Relaxed structures from a DFT study of vanadium (V, which isn't a vacancy) on Zn's site in ZnO (P63mc)

They can include metastable forms, forms that only their symmetry keeps from distorting, and reference structures, such as a clean host or a free molecule. Many lattices were held, and may come from another functional. Learned potentials proposed many of the starting structures, and made any amorphous part.

A supercell with the defect (70 O, 1 V and 69 Zn atoms, charge +3), relaxed in r2SCAN:
140
Lattice="0 11.2078 -5.2115 8.0885 -8.4059 -5.2115 -8.0885 -8.4059 -5.2115" pbc="T T T"
O -0.002 -9.339 -13.677
O 0.004 -3.753 -13.673
Zn -0.111 -7.532 -13.002
Zn -1.623 -4.665 -13.026
Zn 1.615 -4.545 -13.005
Zn -3.224 -1.878 -13.039
Zn 0.005 -1.861 -13.045
Zn 3.234 -1.837 -13.039
O -0.002 -13.065 -11.064
O -1.612 -10.269 -11.055
O 1.62 -10.253 -11.073
O -3.228 -7.477 -11.052
O 0.019 -7.477 -11.066
O -1.598 -4.676 -11.052
O 1.636 -4.679 -11.07
O 0.02 -1.875 -11.069
O 3.236 -1.879 -11.069
O 1.625 0.93 -11.052
O 4.845 0.93 -11.052
O -3.225 -1.871 -11.032
O -4.853 0.938 -11.036
O -1.608 0.932 -11.032
Zn -4.853 -0.954 -10.592
Zn -6.491 1.881 -10.587
Zn -3.215 1.881 -10.585
Zn -3.23 -3.76 -10.45
Zn -1.587 -0.947 -10.45
Zn -0.023 -14.928 -10.444
Zn 1.608 -12.151 -10.43
Zn -1.623 -12.139 -10.424
Zn -0.015 -9.347 -10.401
Zn -1.634 -6.536 -10.421
Zn 1.521 -6.477 -10.376
Zn -0.002 -3.723 -10.419
Zn 3.235 -3.712 -10.387
Zn 1.632 -0.933 -10.419
Zn 4.841 -0.934 -10.419
Zn 0.026 1.877 -10.433
Zn 3.235 1.869 -10.416
Zn 6.445 1.877 -10.434
O 1.619 -12.134 -8.463
O 3.236 -9.321 -8.462
O 1.638 -6.54 -8.46
O 4.835 -6.54 -8.46
O -6.461 -3.727 -8.464
O -3.244 -3.728 -8.463
O 0.009 -3.743 -8.451
O 6.463 -3.744 -8.452
O -1.615 -0.936 -8.464
O -0.015 1.875 -8.453
O 6.486 1.875 -8.453
O -4.853 4.667 -8.472
O -1.623 4.652 -8.461
O -1.612 -12.145 -8.443
O -3.22 -9.337 -8.421
O 0.013 -9.335 -8.441
O -4.852 -6.541 -8.447
O -1.603 -6.537 -8.45
O 3.235 -3.733 -8.432
O 1.622 -0.928 -8.446
O 4.851 -0.928 -8.445
O -4.853 -0.719 -8.38
O -6.284 1.761 -8.378
O -3.422 1.759 -8.381
O 3.235 1.872 -8.443
O 1.612 4.668 -8.435
O 4.857 4.667 -8.435
Zn -4.852 -10.27 -7.875
Zn -1.597 -10.283 -7.828
Zn 1.621 -10.276 -7.805
Zn 4.851 -10.277 -7.806
Zn -3.225 -7.456 -7.833
Zn 0.007 -7.47 -7.808
Zn 3.238 -7.47 -7.782
Zn -4.852 -4.681 -7.833
Zn -1.608 -4.673 -7.827
Zn 1.623 -4.664 -7.789
Zn 4.847 -4.663 -7.788
Zn -6.579 -1.933 -7.799
Zn -3.132 -1.934 -7.799
Zn 0.036 -1.885 -7.816
Zn 3.236 -1.86 -7.795
Zn 6.439 -1.885 -7.817
V -4.853 0.933 -7.83
Zn -1.508 0.872 -7.795
Zn 1.63 0.937 -7.816
Zn 4.841 0.938 -7.816
Zn 0.005 3.74 -7.815
Zn 3.233 3.737 -7.822
Zn -3.234 3.856 -7.796
Zn -1.627 6.543 -7.834
Zn 1.601 6.531 -7.83
O -4.853 0.934 -6.089
O -1.617 -4.66 -5.852
O -4.854 -4.648 -5.856
O -3.238 -1.848 -5.861
O -1.635 0.929 -5.857
O -3.255 3.726 -5.859
O -1.638 6.53 -5.857
O -6.474 -7.46 -5.828
O -3.233 -7.461 -5.827
O 0.009 -7.469 -5.84
O 3.236 -7.472 -5.829
O 6.462 -7.469 -5.84
O 1.62 -4.672 -5.826
O 4.851 -4.672 -5.825
O -0.006 -1.864 -5.843
O 3.235 -1.87 -5.814
O 1.61 0.929 -5.841
O -0.018 3.73 -5.842
O 3.236 3.729 -5.841
O 1.608 6.535 -5.821
O -0.01 9.338 -5.821
Zn -4.853 -6.509 -5.245
Zn -1.595 -6.522 -5.232
Zn 1.623 -6.536 -5.199
Zn 4.848 -6.536 -5.199
Zn -3.228 -3.747 -5.216
Zn 0.005 -3.734 -5.213
Zn 3.235 -3.741 -5.194
Zn -4.853 -1.05 -5.163
Zn -1.601 -0.941 -5.189
Zn 1.615 -0.934 -5.203
Zn 4.855 -0.935 -5.203
Zn -3.134 1.931 -5.164
Zn 0.015 1.871 -5.21
Zn 3.235 1.859 -5.222
Zn 1.614 4.646 -5.24
Zn -1.616 4.681 -5.211
Zn -0.032 7.458 -5.241
O -3.239 -3.729 -3.25
O -0.008 -3.738 -3.232
O 3.234 -3.744 -3.201
O -1.63 -0.929 -3.229
O 1.605 -0.93 -3.209
O -0.015 1.868 -3.238
Zn -0.019 -1.875 -2.615
Zn -1.625 0.934 -2.595
Zn 1.609 0.952 -2.622
Zn -0.007 3.732 -2.616
